Relaxed surfaces of Co10SnB3 (Fm-3m)

Miller indices refer to the conventional cell with roughly a = 10.5 Å. A slab's termination, or an adsorbate's site, needn't be the most stable one. Unless it was free, the lattice is the bulk crystal's, which may come from another functional.

A (111) slab (12 B, 40 Co and 4 Sn atoms, net moment 45.9 μB), relaxed in RPBE with the first 28 atoms held:
56
Lattice="7.5052 0 0 -3.7526 6.4997 0 0 0 25.5787" pbc="T T F"
Co 0 0 5.935
Sn 0 4.333 6.388
B 1.691 0.976 6.702
B 5.814 0.976 6.702
B 3.753 4.547 6.702
Co 3.753 0.707 7.009
Co 2.488 2.897 7.009
Co 5.017 2.897 7.009
Co 0 1.981 7.268
Co -2.037 5.509 7.268
Co 2.037 5.509 7.268
Co 1.722 0.994 8.71
Co 5.783 0.994 8.71
Co 3.753 4.511 8.71
Co -1.246 3.614 9.007
Co 1.246 3.614 9.007
Co 0 5.772 9.007
B 0 1.943 9.371
B -2.069 5.528 9.371
B 2.069 5.528 9.371
Sn 3.753 2.167 9.529
Co 0 0 10.104
Co 2.501 0.001 11.061
Co 5.004 0.001 11.061
Co 1.252 2.165 11.061
Co 6.253 2.165 11.061
Co 2.503 4.333 11.061
Co 5.002 4.333 11.061
Co 3.753 2.167 11.997
Sn 0 0 12.6
B 3.753 0.237 12.756
B 2.081 3.131 12.756
B 5.424 3.131 12.756
Co 0 2.91 13.109
Co -1.233 5.045 13.109
Co 1.233 5.045 13.109
Co 2.06 1.189 13.435
Co 5.445 1.189 13.435
Co 3.753 4.121 13.435
Co 3.753 0.05 14.871
Co 1.92 3.225 14.871
Co 5.585 3.225 14.871
Co 0 1.445 15.115
Co -2.502 5.777 15.115
Co 2.502 5.777 15.115
B 2.084 1.203 15.446
B 5.421 1.203 15.446
B 3.753 4.093 15.446
Co 3.753 2.167 16.382
Sn 0 4.333 16.387
Co 2.492 0.047 17.073
Co 5.013 0.047 17.073
Co 1.287 2.135 17.073
Co 6.218 2.135 17.073
Co 2.548 4.318 17.073
Co 4.958 4.318 17.073

A (111) slab with O added as an adsorbate (12 B, 40 Co, 1 O and 4 Sn atoms, net moment 45.9 μB), relaxed in RPBE with the first 28 atoms held:
57
Lattice="7.5052 0 0 -3.7526 6.4997 0 0 0 25.5787" pbc="T T F"
Co 2.495 0.044 6.01
Co 5.01 0.044 6.01
Co 1.286 2.139 6.01
Co 6.219 2.139 6.01
Co 2.543 4.317 6.01
Co 4.962 4.317 6.01
Co 3.753 2.167 6.689
Sn 0 4.333 6.778
B 2.086 1.204 7.638
B 5.419 1.204 7.638
B 3.753 4.091 7.638
Co 0 1.444 7.962
Co -2.502 5.778 7.962
Co 2.502 5.778 7.962
Co 3.753 0.075 8.222
Co 1.941 3.212 8.222
Co 5.564 3.212 8.222
Co 2.032 1.173 9.656
Co 5.473 1.173 9.656
Co 3.753 4.153 9.656
Co 0 2.888 9.974
Co -1.252 5.056 9.974
Co 1.252 5.056 9.974
B 3.753 0.223 10.328
B 2.069 3.138 10.328
B 5.436 3.138 10.328
Sn 0 0 10.486
Co 3.753 2.167 11.061
Co 2.499 0.002 12.016
Co 5.002 0.01 12.036
Co 1.248 2.168 12.018
Co 6.245 2.163 12.036
Co 2.499 4.335 12.018
Co 5 4.334 12.016
Co 7.481 0.014 12.992
Sn 3.766 2.159 13.535
B 0.007 1.949 13.719
B -2.067 5.526 13.708
B 2.069 5.519 13.719
Co -1.233 3.609 14.069
Co 1.249 3.612 14.088
Co 0.01 5.763 14.069
Co 1.729 0.998 14.351
Co 3.753 4.504 14.351
Co 5.775 0.999 14.489
Co 0.009 1.957 15.805
Co -2.012 5.495 15.777
Co 2.062 5.513 15.805
Co 3.736 0.709 16.032
Co 5.007 2.91 16.032
Co 2.477 2.903 16.072
B 1.68 0.914 16.352
B 3.801 4.588 16.352
Sn 0.005 4.33 16.702
B 5.655 1.068 16.859
Co -3.712 6.476 17.222
O 6.117 0.802 18.095

A (111) slab with O added as an adsorbate (12 B, 40 Co, 1 O and 4 Sn atoms, net moment 45.1 μB), relaxed in RPBE with the first 28 atoms held:
57
Lattice="7.5052 0 0 -3.7526 6.4997 0 0 0 25.5787" pbc="T T F"
Co 0 0 5.935
Sn 0 4.333 6.388
B 1.691 0.976 6.702
B 5.814 0.976 6.702
B 3.753 4.547 6.702
Co 3.753 0.707 7.009
Co 2.488 2.897 7.009
Co 5.017 2.897 7.009
Co 0 1.981 7.268
Co -2.037 5.509 7.268
Co 2.037 5.509 7.268
Co 1.722 0.994 8.71
Co 5.783 0.994 8.71
Co 3.753 4.511 8.71
Co -1.246 3.614 9.007
Co 1.246 3.614 9.007
Co 0 5.772 9.007
B 0 1.943 9.371
B -2.069 5.528 9.371
B 2.069 5.528 9.371
Sn 3.753 2.167 9.529
Co 0 0 10.104
Co 2.501 0.001 11.061
Co 5.004 0.001 11.061
Co 1.252 2.165 11.061
Co 6.253 2.165 11.061
Co 2.503 4.333 11.061
Co 5.002 4.333 11.061
Co 3.749 2.168 12.004
Sn 7.501 0.002 12.59
B 3.753 0.233 12.759
B 2.077 3.134 12.755
B 5.428 3.133 12.759
Co 0.001 2.909 13.109
Co -1.241 5.05 13.121
Co 1.233 5.045 13.109
Co 2.044 1.175 13.422
Co 5.454 1.184 13.416
Co 3.757 4.142 13.422
Co 2.002 3.177 14.848
Co 3.747 0.135 14.866
Co 5.509 3.187 14.866
Co 0.004 1.439 15.102
Co -2.501 5.777 15.116
Co 2.508 5.777 15.102
B 5.43 1.198 15.437
B 2.084 1.19 15.461
B 3.763 4.1 15.461
Sn 0.001 4.333 16.022
Co 3.754 2.166 16.443
Co 4.998 0.038 17.05
Co 1.271 2.179 17.058
Co 6.218 2.152 17.05
Co 2.5 4.31 17.058
Co 2.482 0.052 17.178
Co 4.948 4.324 17.178
O -2.056 5.52 18.402

A (111) slab with O added as an adsorbate (12 B, 40 Co, 1 O and 4 Sn atoms, net moment 45.9 μB), relaxed in RPBE with the first 28 atoms held:
57
Lattice="7.5052 0 0 -3.7526 6.4997 0 0 0 25.5787" pbc="T T F"
Co 2.495 0.044 6.01
Co 5.01 0.044 6.01
Co 1.286 2.139 6.01
Co 6.219 2.139 6.01
Co 2.543 4.317 6.01
Co 4.962 4.317 6.01
Co 3.753 2.167 6.689
Sn 0 4.333 6.778
B 2.086 1.204 7.638
B 5.419 1.204 7.638
B 3.753 4.091 7.638
Co 0 1.444 7.962
Co -2.502 5.778 7.962
Co 2.502 5.778 7.962
Co 3.753 0.075 8.222
Co 1.941 3.212 8.222
Co 5.564 3.212 8.222
Co 2.032 1.173 9.656
Co 5.473 1.173 9.656
Co 3.753 4.153 9.656
Co 0 2.888 9.974
Co -1.252 5.056 9.974
Co 1.252 5.056 9.974
B 3.753 0.223 10.328
B 2.069 3.138 10.328
B 5.436 3.138 10.328
Sn 0 0 10.486
Co 3.753 2.167 11.061
Co 2.503 0.006 12.033
Co 5.002 0.002 12.017
Co -1.25 2.169 12.02
Co 1.257 2.165 12.033
Co -2.499 4.333 12.02
Co 2.502 4.331 12.017
Co 0.011 0.006 12.979
Sn 3.735 2.156 13.549
B 0.005 1.944 13.724
B -2.066 5.532 13.724
B 2.063 5.524 13.7
Co -1.235 3.62 14.065
Co 1.252 3.604 14.084
Co -0.005 5.782 14.084
Co 1.726 0.997 14.438
Co 5.773 0.994 14.351
Co 3.748 4.503 14.351
Co -0.011 1.992 15.798
Co -2.033 5.494 15.798
Co 1.996 5.486 15.776
Co 5.075 2.93 16.048
Co 3.854 0.689 16.116
Co 2.523 2.993 16.116
B 5.868 0.972 16.357
B 3.776 4.596 16.357
B 1.629 0.94 16.625
Sn -0.02 4.321 16.748
Co 3.666 6.45 17.188
O 2.584 1.492 17.447

A (111) slab (12 B, 40 Co and 4 Sn atoms, net moment 45.4 μB), relaxed in RPBE with the first 28 atoms held:
56
Lattice="7.5052 0 0 -3.7526 6.4997 0 0 0 25.5787" pbc="T T F"
Co 2.495 0.044 6.01
Co 5.01 0.044 6.01
Co 1.286 2.139 6.01
Co 6.219 2.139 6.01
Co 2.543 4.317 6.01
Co 4.962 4.317 6.01
Co 3.753 2.167 6.689
Sn 0 4.333 6.778
B 2.086 1.204 7.638
B 5.419 1.204 7.638
B 3.753 4.091 7.638
Co 0 1.444 7.962
Co -2.502 5.778 7.962
Co 2.502 5.778 7.962
Co 3.753 0.075 8.222
Co 1.941 3.212 8.222
Co 5.564 3.212 8.222
Co 2.032 1.173 9.656
Co 5.473 1.173 9.656
Co 3.753 4.153 9.656
Co 0 2.888 9.974
Co -1.252 5.056 9.974
Co 1.252 5.056 9.974
B 3.753 0.223 10.328
B 2.069 3.138 10.328
B 5.436 3.138 10.328
Sn 0 0 10.486
Co 3.753 2.167 11.061
Co -1.25 2.168 12.023
Co 1.252 2.168 12.023
Co -2.498 4.331 12.023
Co 2.501 4.331 12.023
Co -1.247 6.498 12.023
Co 1.25 6.498 12.023
Co -3.751 6.499 12.976
Sn 3.755 2.165 13.543
B 0.003 1.945 13.725
B -2.064 5.525 13.725
B 2.069 5.525 13.725
Co -1.243 3.613 14.08
Co 1.248 3.613 14.08
Co 0.002 5.77 14.08
Co 1.726 0.993 14.374
Co 5.784 0.994 14.375
Co 3.755 4.509 14.374
Co 0.003 1.979 15.82
Co -2.033 5.507 15.82
Co 2.04 5.508 15.82
Co 3.756 0.708 16.077
Co 2.494 2.893 16.075
Co 5.018 2.893 16.077
B 1.694 0.974 16.384
B 5.818 0.974 16.384
B 3.756 4.546 16.384
Sn 0.004 4.331 16.701
Co -3.749 6.498 17.153
